Relaxed structures from a DFT study of the reaction Sn (adatom) + Si (top layer) → Sn (top layer) + Si (adatom) (incorporation of an adatom) on clean Si(001)-2×1, strained by +1.5% in its plane

They can include metastable forms and reference structures, such as a clean host or a free molecule. Learned potentials proposed many of the starting structures, and made any amorphous part.

A slab (H32Si112Sn), relaxed in r2SCAN+rVV10 with the first 64 atoms held:
145
Lattice="15.6054 0 0 0 15.6054 0 0 0 25" pbc="T T F"
H 1.951 0.807 6
H 5.852 0.807 6
H 9.753 0.807 6
H 13.655 0.807 6
H 1.951 3.094 6
H 5.852 3.094 6
H 9.753 3.094 6
H 13.655 3.094 6
H 1.951 4.708 6
H 5.852 4.708 6
H 9.753 4.708 6
H 13.655 4.708 6
H 1.951 6.996 6
H 5.852 6.996 6
H 9.753 6.996 6
H 13.655 6.996 6
H 1.951 8.61 6
H 5.852 8.61 6
H 9.753 8.61 6
H 13.655 8.61 6
H 1.951 10.897 6
H 5.852 10.897 6
H 9.753 10.897 6
H 13.655 10.897 6
H 1.951 12.511 6
H 5.852 12.511 6
H 9.753 12.511 6
H 13.655 12.511 6
H 1.951 14.798 6
H 5.852 14.798 6
H 9.753 14.798 6
H 13.655 14.798 6
Si 1.951 1.951 6.955
Si 5.852 1.951 6.955
Si 9.753 1.951 6.955
Si 13.655 1.951 6.955
Si 1.951 5.852 6.955
Si 5.852 5.852 6.955
Si 9.753 5.852 6.955
Si 13.655 5.852 6.955
Si 1.951 9.753 6.955
Si 5.852 9.753 6.955
Si 9.753 9.753 6.955
Si 13.655 9.753 6.955
Si 1.951 13.655 6.955
Si 5.852 13.655 6.955
Si 9.753 13.655 6.955
Si 13.655 13.655 6.955
Si 0 1.951 8.3
Si 3.901 1.951 8.3
Si 7.803 1.951 8.3
Si 11.704 1.951 8.3
Si 0 5.852 8.3
Si 3.901 5.852 8.3
Si 7.803 5.852 8.3
Si 11.704 5.852 8.3
Si 0 9.753 8.3
Si 3.901 9.753 8.3
Si 7.803 9.753 8.3
Si 11.704 9.753 8.3
Si 0 13.655 8.3
Si 3.901 13.655 8.3
Si 7.803 13.655 8.3
Si 11.704 13.655 8.3
Si 3.908 0.004 9.636
Si 7.736 -0.001 9.643
Si 15.555 0.011 9.617
Si 3.96 3.9 9.633
Si 3.923 7.802 9.642
Si 11.723 7.807 9.648
Si 15.545 7.804 9.636
Si 0.006 11.696 9.618
Si 3.958 11.706 9.626
Si 7.786 11.697 9.648
Si 11.754 11.703 9.638
Si 11.706 15.6 9.649
Si 7.805 3.901 9.668
Si 11.75 3.901 9.658
Si 15.579 3.895 9.653
Si 7.757 7.81 9.656
Si 1.913 0.006 10.875
Si 1.981 3.897 10.876
Si 1.922 7.8 10.873
Si 9.743 7.809 10.92
Si 1.986 11.707 10.875
Si 9.779 11.688 10.906
Si 9.705 15.602 10.906
Si 13.649 0.031 11.039
Si 9.796 3.897 10.959
Si 13.706 11.684 11.025
Si 5.805 0.017 11.073
Si 5.869 3.901 11.078
Si 13.666 3.874 11.106
Si 5.827 7.8 11.091
Si 13.632 7.8 11.086
Si 5.86 11.713 11.067
Si 1.942 1.951 12.191
Si 1.95 5.851 12.18
Si 1.951 9.753 12.174
Si 9.678 13.632 12.212
Si 1.933 13.659 12.178
Si 9.773 1.921 12.262
Si 9.745 5.883 12.261
Si 9.768 9.756 12.257
Si 13.735 13.656 12.333
Si 5.793 13.668 12.449
Si 13.622 1.918 12.526
Si 5.841 1.959 12.481
Si 5.846 5.841 12.481
Si 13.67 5.841 12.472
Si 5.822 9.772 12.459
Si 13.686 9.77 12.462
Si 11.685 13.67 13.463
Si 0.104 1.836 13.716
Si 7.893 1.836 13.722
Si 3.778 2.056 13.716
Si 3.779 5.751 13.71
Si 11.64 5.766 13.741
Si 0.121 5.947 13.703
Si 7.88 5.926 13.748
Si 0.126 9.649 13.7
Si 7.866 9.74 13.702
Si 3.77 9.866 13.71
Si 3.755 13.565 13.702
Si 0.095 13.761 13.699
Si 7.802 13.864 13.721
Si 11.564 1.874 13.817
Si 11.668 9.863 13.76
Si 8.628 11.822 14.345
Si 2.88 0.01 14.439
Si 0.986 3.889 14.439
Si 8.769 3.875 14.404
Si 2.891 7.806 14.429
Si 0.98 11.712 14.424
Si 10.86 7.812 14.582
Si 10.933 11.877 14.891
Si 10.752 15.442 14.889
Si 10.988 3.864 15.046
Si 3.214 3.905 15.124
Si 0.661 7.8 15.122
Si 3.207 11.717 15.119
Si 0.647 15.596 15.132
Si 8.371 0.019 15.189
Sn 8.364 7.847 15.573
Si 12.111 13.737 15.829

A slab (H32Si112Sn), relaxed in r2SCAN+rVV10 with the first 64 atoms held:
145
Lattice="15.6054 0 0 0 15.6054 0 0 0 25" pbc="T T F"
H 1.951 0.807 6
H 5.852 0.807 6
H 9.753 0.807 6
H 13.655 0.807 6
H 1.951 3.094 6
H 5.852 3.094 6
H 9.753 3.094 6
H 13.655 3.094 6
H 1.951 4.708 6
H 5.852 4.708 6
H 9.753 4.708 6
H 13.655 4.708 6
H 1.951 6.996 6
H 5.852 6.996 6
H 9.753 6.996 6
H 13.655 6.996 6
H 1.951 8.61 6
H 5.852 8.61 6
H 9.753 8.61 6
H 13.655 8.61 6
H 1.951 10.897 6
H 5.852 10.897 6
H 9.753 10.897 6
H 13.655 10.897 6
H 1.951 12.511 6
H 5.852 12.511 6
H 9.753 12.511 6
H 13.655 12.511 6
H 1.951 14.798 6
H 5.852 14.798 6
H 9.753 14.798 6
H 13.655 14.798 6
Si 1.951 1.951 6.955
Si 5.852 1.951 6.955
Si 9.753 1.951 6.955
Si 13.655 1.951 6.955
Si 1.951 5.852 6.955
Si 5.852 5.852 6.955
Si 9.753 5.852 6.955
Si 13.655 5.852 6.955
Si 1.951 9.753 6.955
Si 5.852 9.753 6.955
Si 9.753 9.753 6.955
Si 13.655 9.753 6.955
Si 1.951 13.655 6.955
Si 5.852 13.655 6.955
Si 9.753 13.655 6.955
Si 13.655 13.655 6.955
Si 0 1.951 8.3
Si 3.901 1.951 8.3
Si 7.803 1.951 8.3
Si 11.704 1.951 8.3
Si 0 5.852 8.3
Si 3.901 5.852 8.3
Si 7.803 5.852 8.3
Si 11.704 5.852 8.3
Si 0 9.753 8.3
Si 3.901 9.753 8.3
Si 7.803 9.753 8.3
Si 11.704 9.753 8.3
Si 0 13.655 8.3
Si 3.901 13.655 8.3
Si 7.803 13.655 8.3
Si 11.704 13.655 8.3
Si 3.916 -0.001 9.643
Si 7.738 -0.001 9.637
Si 11.722 0.003 9.638
Si 15.542 -0.001 9.638
Si 3.958 3.896 9.629
Si 15.588 3.899 9.643
Si 3.923 7.8 9.639
Si 11.716 7.803 9.649
Si 15.556 7.798 9.624
Si 3.965 11.707 9.634
Si 7.786 11.7 9.649
Si 11.754 11.703 9.646
Si 15.596 11.709 9.638
Si 7.796 3.908 9.659
Si 11.752 3.906 9.652
Si 7.752 7.805 9.65
Si 9.725 0.015 10.868
Si 1.983 3.897 10.876
Si 9.787 3.952 10.936
Si 1.924 7.799 10.872
Si 9.73 7.829 10.916
Si 1.988 11.706 10.877
Si 9.777 11.694 10.907
Si 1.915 15.604 10.878
Si 13.625 0.001 11.086
Si 5.865 3.886 11.072
Si 13.68 3.892 11.084
Si 5.825 7.788 11.084
Si 13.647 7.783 11.054
Si 5.872 11.699 11.086
Si 13.686 11.712 11.069
Si 5.822 15.599 11.089
Si 1.945 1.948 12.185
Si 9.735 1.963 12.198
Si 1.949 5.85 12.18
Si 1.962 9.75 12.175
Si 9.731 9.761 12.249
Si 1.95 13.655 12.188
Si 9.719 13.668 12.171
Si 9.727 5.916 12.278
Si 13.718 9.74 12.414
Si 5.844 1.943 12.482
Si 13.649 1.945 12.489
Si 5.832 5.82 12.461
Si 13.67 5.845 12.467
Si 5.843 9.742 12.468
Si 5.858 13.651 12.49
Si 13.658 13.654 12.482
Si 0.112 1.842 13.716
Si 7.897 1.827 13.726
Si 3.778 2.046 13.712
Si 11.579 2.05 13.719
Si 3.779 5.739 13.705
Si 11.639 5.785 13.744
Si 7.84 5.901 13.746
Si 0.12 5.951 13.704
Si 0.135 9.642 13.695
Si 7.878 9.742 13.721
Si 3.787 9.847 13.703
Si 11.699 9.771 13.653
Si 3.787 13.55 13.715
Si 11.564 13.63 13.688
Si 0.116 13.758 13.719
Si 7.941 13.781 13.705
Si 0.994 3.896 14.436
Si 8.756 3.883 14.387
Si 2.9 7.794 14.431
Si 0.997 11.701 14.432
Si 2.899 15.599 14.443
Si 10.641 0.032 14.468
Si 10.856 7.81 14.573
Si 8.414 11.751 14.799
Si 11.034 11.651 14.902
Si 3.221 3.896 15.123
Si 10.987 3.912 15.092
Si 0.668 7.798 15.123
Si 3.224 11.695 15.117
Si 0.669 15.604 15.137
Si 8.418 -0.001 15.166
Sn 8.386 7.86 15.612
Si 9.603 10.678 16.429

A slab (H32Si112Sn), relaxed in r2SCAN+rVV10 with the first 64 atoms held:
145
Lattice="15.6054 0 0 0 15.6054 0 0 0 25" pbc="T T F"
H 1.951 0.807 6
H 5.852 0.807 6
H 9.753 0.807 6
H 13.655 0.807 6
H 1.951 3.094 6
H 5.852 3.094 6
H 9.753 3.094 6
H 13.655 3.094 6
H 1.951 4.708 6
H 5.852 4.708 6
H 9.753 4.708 6
H 13.655 4.708 6
H 1.951 6.996 6
H 5.852 6.996 6
H 9.753 6.996 6
H 13.655 6.996 6
H 1.951 8.61 6
H 5.852 8.61 6
H 9.753 8.61 6
H 13.655 8.61 6
H 1.951 10.897 6
H 5.852 10.897 6
H 9.753 10.897 6
H 13.655 10.897 6
H 1.951 12.511 6
H 5.852 12.511 6
H 9.753 12.511 6
H 13.655 12.511 6
H 1.951 14.798 6
H 5.852 14.798 6
H 9.753 14.798 6
H 13.655 14.798 6
Si 1.951 1.951 6.955
Si 5.852 1.951 6.955
Si 9.753 1.951 6.955
Si 13.655 1.951 6.955
Si 1.951 5.852 6.955
Si 5.852 5.852 6.955
Si 9.753 5.852 6.955
Si 13.655 5.852 6.955
Si 1.951 9.753 6.955
Si 5.852 9.753 6.955
Si 9.753 9.753 6.955
Si 13.655 9.753 6.955
Si 1.951 13.655 6.955
Si 5.852 13.655 6.955
Si 9.753 13.655 6.955
Si 13.655 13.655 6.955
Si 0 1.951 8.3
Si 3.901 1.951 8.3
Si 7.803 1.951 8.3
Si 11.704 1.951 8.3
Si 0 5.852 8.3
Si 3.901 5.852 8.3
Si 7.803 5.852 8.3
Si 11.704 5.852 8.3
Si 0 9.753 8.3
Si 3.901 9.753 8.3
Si 7.803 9.753 8.3
Si 11.704 9.753 8.3
Si 0 13.655 8.3
Si 3.901 13.655 8.3
Si 7.803 13.655 8.3
Si 11.704 13.655 8.3
Si 3.916 0.001 9.643
Si 7.738 0.001 9.637
Si 15.542 0.001 9.638
Si 3.965 3.899 9.634
Si 7.786 3.905 9.648
Si 11.754 3.903 9.646
Si 15.596 3.897 9.638
Si 3.923 7.805 9.639
Si 11.716 7.802 9.649
Si 15.556 7.807 9.625
Si 3.959 11.71 9.628
Si 15.588 11.707 9.643
Si 11.723 15.602 9.638
Si 7.752 7.8 9.65
Si 7.796 11.698 9.658
Si 11.753 11.699 9.652
Si 1.915 0.002 10.878
Si 1.988 3.9 10.877
Si 9.777 3.912 10.907
Si 1.925 7.807 10.872
Si 9.729 7.776 10.916
Si 1.983 11.709 10.875
Si 9.787 11.654 10.935
Si 9.726 15.59 10.867
Si 5.822 0.007 11.088
Si 13.626 -0.001 11.085
Si 5.873 3.906 11.085
Si 13.685 3.894 11.071
Si 5.825 7.817 11.084
Si 13.647 7.823 11.055
Si 5.865 11.72 11.07
Si 13.68 11.713 11.084
Si 9.72 1.937 12.171
Si 1.95 1.951 12.187
Si 1.962 5.856 12.176
Si 1.949 9.757 12.179
Si 9.735 13.644 12.198
Si 1.945 13.658 12.186
Si 9.73 5.845 12.25
Si 9.727 9.691 12.277
Si 13.717 5.866 12.416
Si 5.859 1.954 12.489
Si 13.659 1.951 12.483
Si 5.844 5.863 12.467
Si 5.832 9.786 12.459
Si 13.671 9.76 12.468
Si 5.844 13.662 12.48
Si 13.65 13.661 12.488
Si 0.117 1.847 13.719
Si 7.943 1.823 13.705
Si 11.564 1.976 13.687
Si 3.788 2.055 13.714
Si 3.788 5.757 13.703
Si 11.697 5.837 13.655
Si 7.877 5.863 13.724
Si 0.135 5.963 13.697
Si 0.121 9.654 13.704
Si 7.838 9.704 13.745
Si 11.639 9.821 13.743
Si 3.779 9.868 13.703
Si 3.779 13.56 13.712
Si 11.58 13.56 13.718
Si 0.112 13.763 13.717
Si 7.896 13.779 13.726
Si 2.899 0.006 14.442
Si 0.998 3.904 14.432
Si 2.904 7.812 14.428
Si 0.995 11.71 14.436
Si 8.753 11.722 14.386
Si 10.64 15.575 14.467
Si 10.847 7.798 14.571
Si 8.412 3.852 14.803
Si 11.039 3.954 14.903
Si 0.669 0.001 15.139
Si 3.226 3.91 15.118
Si 0.674 7.808 15.121
Si 3.223 11.71 15.124
Si 10.985 11.695 15.086
Si 8.417 0.001 15.167
Sn 8.379 7.748 15.612
Si 9.605 4.924 16.429

A slab (H32Si112Sn), relaxed in r2SCAN+rVV10 with the first 64 atoms held:
145
Lattice="15.6054 0 0 0 15.6054 0 0 0 25" pbc="T T F"
H 1.951 0.807 6
H 5.852 0.807 6
H 9.753 0.807 6
H 13.655 0.807 6
H 1.951 3.094 6
H 5.852 3.094 6
H 9.753 3.094 6
H 13.655 3.094 6
H 1.951 4.708 6
H 5.852 4.708 6
H 9.753 4.708 6
H 13.655 4.708 6
H 1.951 6.996 6
H 5.852 6.996 6
H 9.753 6.996 6
H 13.655 6.996 6
H 1.951 8.61 6
H 5.852 8.61 6
H 9.753 8.61 6
H 13.655 8.61 6
H 1.951 10.897 6
H 5.852 10.897 6
H 9.753 10.897 6
H 13.655 10.897 6
H 1.951 12.511 6
H 5.852 12.511 6
H 9.753 12.511 6
H 13.655 12.511 6
H 1.951 14.798 6
H 5.852 14.798 6
H 9.753 14.798 6
H 13.655 14.798 6
Si 1.951 1.951 6.955
Si 5.852 1.951 6.955
Si 9.753 1.951 6.955
Si 13.655 1.951 6.955
Si 1.951 5.852 6.955
Si 5.852 5.852 6.955
Si 9.753 5.852 6.955
Si 13.655 5.852 6.955
Si 1.951 9.753 6.955
Si 5.852 9.753 6.955
Si 9.753 9.753 6.955
Si 13.655 9.753 6.955
Si 1.951 13.655 6.955
Si 5.852 13.655 6.955
Si 9.753 13.655 6.955
Si 13.655 13.655 6.955
Si 0 1.951 8.3
Si 3.901 1.951 8.3
Si 7.803 1.951 8.3
Si 11.704 1.951 8.3
Si 0 5.852 8.3
Si 3.901 5.852 8.3
Si 7.803 5.852 8.3
Si 11.704 5.852 8.3
Si 0 9.753 8.3
Si 3.901 9.753 8.3
Si 7.803 9.753 8.3
Si 11.704 9.753 8.3
Si 0 13.655 8.3
Si 3.901 13.655 8.3
Si 7.803 13.655 8.3
Si 11.704 13.655 8.3
Si 3.912 0.002 9.648
Si 11.725 0.001 9.648
Si 15.548 0.002 9.643
Si 3.953 3.901 9.64
Si 7.793 3.903 9.646
Si 11.752 3.899 9.635
Si 15.595 3.899 9.643
Si 3.926 7.801 9.644
Si 7.738 7.803 9.642
Si 11.716 7.805 9.643
Si 15.553 7.803 9.636
Si 3.96 11.707 9.633
Si 11.758 11.702 9.644
Si 15.589 11.708 9.636
Si 7.74 15.603 9.632
Si 7.788 11.698 9.655
Si 1.916 0.016 10.898
Si 9.719 -0.001 10.872
Si 1.977 3.917 10.902
Si 9.787 3.922 10.906
Si 1.928 7.801 10.88
Si 9.719 7.803 10.885
Si 1.978 11.712 10.872
Si 9.787 11.68 10.91
Si 13.637 0.005 11.097
Si 5.876 3.882 11.066
Si 13.674 3.877 11.055
Si 5.828 7.794 11.098
Si 13.635 7.804 11.07
Si 5.866 11.702 11.085
Si 13.684 11.717 11.074
Si 5.828 15.597 11.078
Si 9.756 1.949 12.189
Si 1.965 1.969 12.218
Si 1.978 5.872 12.21
Si 9.734 5.883 12.225
Si 9.737 9.72 12.232
Si 1.982 9.756 12.165
Si 1.962 13.659 12.193
Si 9.753 13.655 12.19
Si 13.63 5.826 12.416
Si 5.864 1.935 12.468
Si 13.669 1.959 12.496
Si 5.846 5.813 12.459
Si 5.826 9.761 12.486
Si 13.659 9.764 12.454
Si 5.854 13.654 12.481
Si 13.662 13.657 12.489
Si 7.917 1.817 13.714
Si 3.824 2.064 13.718
Si 11.596 2.051 13.714
Si 3.802 5.775 13.706
Si 11.616 5.761 13.703
Si 0.056 5.893 13.659
Si 7.874 5.888 13.721
Si 7.871 9.702 13.732
Si 0.132 9.753 13.663
Si 3.746 9.837 13.714
Si 11.623 9.839 13.716
Si 3.796 13.561 13.718
Si 11.593 13.557 13.714
Si 0.125 13.779 13.722
Si 7.915 13.776 13.717
Si 0.13 1.903 13.75
Si 2.94 0.023 14.432
Si 10.71 0.001 14.448
Si 8.793 3.864 14.396
Si 8.79 11.728 14.401
Si 1.058 3.942 14.505
Si 10.848 7.799 14.536
Si 1.053 11.756 14.459
Si 0.645 7.797 14.898
Si 3.284 7.79 14.857
Si 0.708 0.026 15.115
Si 11.021 3.907 15.109
Si 3.272 11.704 15.14
Si 11.02 11.698 15.11
Si 8.478 15.601 15.146
Si 3.312 3.924 15.173
Sn 8.36 7.791 15.568
Si 1.993 6.737 16.421
